Relaxed point defects in Zn24S23 (Pm)

Each is one defect in a periodic cell, named by the atoms that it adds and removes. Nearby atoms may have rearranged, and its site needn't be the most stable one. Unless it was free, the lattice is the bulk crystal's, which may come from another functional.

One Zn vacancy (S69Zn71), relaxed in LDA:
140
Lattice="-3.8511 0 10.4473 -15.0832 0 10.4637 0 -22.2362 0" pbc="T T T"
S -1.871 -18.699 1.32
S -1.884 -14.912 1.31
S -1.884 -7.324 1.31
S -1.871 -3.537 1.32
Zn -2.055 -20.819 2.313
Zn -2.055 -1.417 2.313
Zn -1.899 -16.813 2.609
Zn -1.909 -13.012 2.591
Zn -1.909 -9.224 2.591
Zn -1.899 -5.423 2.609
S -3.872 -20.505 3.739
S -3.872 -1.731 3.739
S -3.769 -16.761 3.923
S -3.783 -12.998 3.902
S -3.783 -9.238 3.902
S -3.769 -5.475 3.923
Zn -3.811 -18.682 5.164
Zn -7.527 -18.617 5.234
Zn -3.805 -14.873 5.208
Zn -3.808 -11.118 5.205
Zn -3.805 -7.363 5.208
Zn -7.527 -3.619 5.234
Zn -3.811 -3.554 5.164
Zn -3.812 0 5.221
Zn -7.563 0 5.277
S -5.663 -18.632 6.526
S -5.68 -14.86 6.516
S -5.68 -11.118 6.521
S -5.68 -7.377 6.516
S -5.663 -3.604 6.526
S -5.677 0 6.529
S -9.428 0 6.556
Zn -9.452 -16.754 7.805
Zn -5.703 -16.741 7.806
Zn -9.444 -12.994 7.833
Zn -5.708 -12.992 7.827
Zn -9.444 -9.242 7.833
Zn -5.708 -9.244 7.827
Zn -9.452 -5.482 7.805
Zn -5.703 -5.495 7.806
Zn -5.578 -20.438 7.948
Zn -5.578 -1.798 7.948
Zn -9.39 -20.457 7.984
Zn -9.39 -1.779 7.984
S -7.584 -16.754 9.119
S -11.329 -16.744 9.114
S -3.845 -16.728 9.121
S -11.319 -12.996 9.141
S -7.578 -13.001 9.146
S -3.838 -12.992 9.132
S -11.319 -9.24 9.141
S -7.578 -9.235 9.146
S -3.838 -9.245 9.132
S -11.329 -5.492 9.114
S -7.584 -5.483 9.119
S -3.845 -5.509 9.121
S -11.251 -20.556 9.327
S -3.809 -20.597 9.324
S -7.48 -20.543 9.288
S -11.251 -1.681 9.327
S -7.48 -1.693 9.288
S -3.809 -1.639 9.324
Zn -3.906 -18.637 10.372
Zn -11.341 -14.878 10.438
Zn -7.603 -14.887 10.441
Zn -3.872 -14.868 10.433
Zn -11.345 -11.118 10.442
Zn -7.603 -11.118 10.441
Zn -3.866 -11.118 10.434
Zn -11.341 -7.358 10.438
Zn -3.872 -7.368 10.433
Zn -7.603 -7.349 10.441
Zn -3.906 -3.599 10.372
Zn -11.291 -18.582 10.451
Zn -7.578 -18.595 10.46
Zn -11.291 -3.654 10.451
Zn -7.578 -3.641 10.46
Zn -10.459 0 10.788
Zn -6.716 0 10.756
S -13.228 -18.527 11.693
S -13.222 -14.847 11.744
S -13.222 -11.118 11.747
S -5.734 -11.118 11.75
S -13.222 -7.389 11.744
S -13.228 -3.709 11.693
S -9.458 -18.701 11.772
S -9.478 -14.916 11.757
S -9.477 -11.118 11.751
S -9.478 -7.321 11.757
S -9.458 -3.536 11.772
Zn -9.579 -20.809 12.798
Zn -9.579 -1.427 12.798
Zn -9.502 -13.013 13.038
Zn -9.502 -9.223 13.038
Zn -9.491 -16.809 13.068
Zn -13.247 -16.693 13.065
Zn -13.248 -12.983 13.058
Zn -13.248 -9.254 13.058
Zn -13.247 -5.543 13.065
Zn -9.491 -5.427 13.068
Zn -13.331 -20.028 13.312
Zn -13.331 -2.208 13.312
S -15.281 -20.491 14.247
S -15.281 -1.745 14.247
S -11.38 -20.467 14.277
S -11.38 -1.769 14.277
S -15.113 -16.76 14.389
S -11.375 -16.746 14.37
S -15.123 -12.995 14.365
S -11.374 -12.991 14.353
S -15.123 -9.241 14.365
S -11.374 -9.245 14.353
S -15.113 -5.477 14.389
S -11.375 -5.49 14.37
Zn -15.201 -18.648 15.686
Zn -15.149 -14.868 15.673
Zn -11.398 -14.861 15.661
Zn -15.149 -11.118 15.671
Zn -11.398 -11.118 15.661
Zn -15.149 -7.369 15.673
Zn -11.398 -7.375 15.661
Zn -15.201 -3.588 15.686
Zn -15.141 0 15.718
S -17.045 -18.678 17.015
S -13.281 -18.665 16.981
S -17.021 -14.87 16.98
S -13.272 -14.867 16.969
S -17.022 -11.118 16.981
S -13.272 -11.118 16.973
S -17.021 -7.366 16.98
S -13.272 -7.369 16.969
S -17.045 -3.558 17.015
S -13.281 -3.572 16.981
S -17.021 0 16.991
Zn -17.067 -16.762 18.262
Zn -17.046 -12.996 18.287
Zn -17.046 -9.24 18.287
Zn -17.067 -5.474 18.262
Zn -17.075 -20.495 18.475
Zn -17.075 -1.741 18.475
